Relaxed structures from a DFT study of the etch step (*N)2(*NH)Si(SH) + H2O(g) → (*N)2Si(OH)(SH)···*NH2 (H2O adding across the Si-N back bond (to *NH)) on β-Si3N4(0001) with 6.0 NH2 and 6.0 NH per nm²

They can include metastable forms, forms that only their symmetry keeps from distorting, and reference structures, such as a clean host or a free molecule. Many lattices were held, and may come from another functional. Learned potentials proposed many of the starting structures, and made any amorphous part.

A slab (46 H, 68 N, 1 O, 1 S and 45 Si atoms), relaxed in r2SCAN+rVV10 with the first 60 atoms held:
161
Lattice="13.1581 0 0 -6.5791 11.3953 0 0 0 25" pbc="T T F"
H 10.907 0.976 6
H 6.859 1.361 6
H 1.971 1.461 6
H 4.328 4.775 6
H 0.28 5.159 6
H 8.55 5.26 6
H -2.251 8.573 6
H 6.859 8.958 6
H 1.971 9.058 6
H 4.546 1.866 6.36
H -0.657 2.727 6.36
H 9.268 3.005 6.359
H -2.033 5.664 6.36
H 5.922 6.525 6.36
H 2.69 6.803 6.359
H 4.546 9.463 6.36
H -0.657 10.323 6.36
H -3.89 10.602 6.359
N 8.772 0 7.197
Si 10.487 0.212 7.197
Si 7.731 1.378 7.197
Si 1.52 2.207 7.197
N -0.203 2.392 7.197
N 4.609 2.426 7.197
N 8.752 2.779 7.197
N 2.193 3.798 7.197
Si 3.908 4.011 7.197
Si 1.152 5.177 7.197
Si 8.099 6.006 7.197
N -1.97 6.225 7.197
N 6.376 6.19 7.197
N 2.173 6.577 7.197
N -4.386 7.597 7.197
Si -2.672 7.809 7.197
Si 7.731 8.975 7.197
Si 1.52 9.804 7.197
N -0.203 9.989 7.197
N 4.609 10.023 7.197
N -4.406 10.375 7.197
N 4.386 0 8.649
N 10.985 1.02 8.649
N 1.97 1.372 8.649
N 6.782 1.406 8.649
Si 5.059 1.591 8.649
Si -1.152 2.42 8.649
Si 9.251 3.586 8.649
N -2.193 3.798 8.649
N 4.406 4.818 8.649
N 0.203 5.205 8.649
N 8.549 5.171 8.649
Si -1.52 5.39 8.649
Si 5.427 6.218 8.649
Si 2.672 7.384 8.649
N 4.386 7.597 8.649
N -2.173 8.617 8.649
N 1.97 8.969 8.649
N 6.782 9.003 8.649
Si 5.059 9.188 8.649
Si -1.152 10.017 8.649
Si -3.908 11.183 8.649
Si 10.504 0.195 10.109
Si 7.739 1.378 10.098
Si 1.52 2.193 10.148
N -0.219 2.403 10.109
N 4.617 2.411 10.091
N 8.752 2.785 10.087
N 2.19 3.788 10.114
Si 3.907 3.995 10.096
Si 1.161 5.178 10.095
Si 8.074 6.01 10.099
N -1.967 6.222 10.081
N 6.352 6.183 10.098
N 2.176 6.586 10.089
N 8.769 7.598 10.131
Si -2.67 7.804 10.098
Si 7.74 8.991 10.099
Si 1.509 9.799 10.104
N -0.215 9.988 10.092
N 4.63 10.009 10.099
N -4.393 10.387 10.093
N 2.205 11.391 10.138
Si 5.081 1.586 11.549
Si -1.228 2.451 11.504
Si 9.21 3.611 11.538
N 0.202 5.204 11.542
Si -1.511 5.403 11.532
Si 2.67 7.39 11.55
N 11.011 1 11.582
N 1.913 1.356 11.626
N 6.802 1.407 11.552
N 10.92 3.83 11.588
N 4.378 4.791 11.552
N 8.502 5.174 11.553
Si 5.4 6.18 11.561
N 4.388 7.584 11.637
N -2.159 8.588 11.556
N 1.95 8.963 11.556
N 6.805 9.012 11.559
Si 5.083 9.166 11.554
Si -1.162 10.002 11.552
Si -3.909 11.199 11.558
N -2.189 11.394 11.634
N 4.591 2.458 12.921
N 8.752 2.719 12.922
N -2.013 6.235 12.93
N 6.404 6.201 12.946
N 2.185 6.503 12.923
N -0.158 10.015 12.935
N 4.545 10.013 12.93
N -4.32 10.242 12.924
Si 10.479 0.186 13.034
Si 7.722 1.356 13.019
N -0.335 2.661 13.034
Si 3.813 3.978 12.993
Si 1.168 5.14 12.993
Si 8.095 5.984 13.026
Si -2.674 7.804 13.016
Si 7.744 8.913 13.009
Si 1.535 9.797 13.019
N 2.107 3.711 13.094
Si 1.387 2.02 13.233
N 8.782 7.557 13.184
N 2.193 11.391 13.181
H -0.453 3.622 13.397
H -2.418 5.598 13.616
H 2.942 6.434 13.609
H 6.057 6.867 13.637
H 4.113 9.377 13.602
H -3.55 10.17 13.592
H -0.499 10.695 13.616
H 4.258 1.837 13.657
H -0.92 2.126 13.704
H 9.447 2.805 13.658
H -5.446 11.25 13.708
O 0.533 0.623 13.778
N 6.739 1.297 14.431
N 4.229 4.902 14.4
N 0.155 5.1 14.395
N 8.65 5.145 14.435
N -2.228 8.698 14.424
N 6.736 8.884 14.407
N 2.097 8.959 14.417
N 11.017 0.995 14.471
H 5.215 5.093 14.524
H 1.812 7.999 14.548
H 6.067 9.637 14.499
H 6.06 2.023 14.607
H 8.238 4.24 14.62
H -0.456 5.879 14.594
H -1.248 8.915 14.551
H 11.936 0.69 14.793
H 10.355 1.046 15.231
S 2.464 1.981 15.236
H 3.83 4.52 15.25
H 0.582 4.707 15.224
H 7.181 0.972 15.279
H 8.627 5.719 15.269
H -2.658 8.388 15.285
H 7.229 8.727 15.277
H 2.078 9.482 15.282
H 2.112 0.776 15.715
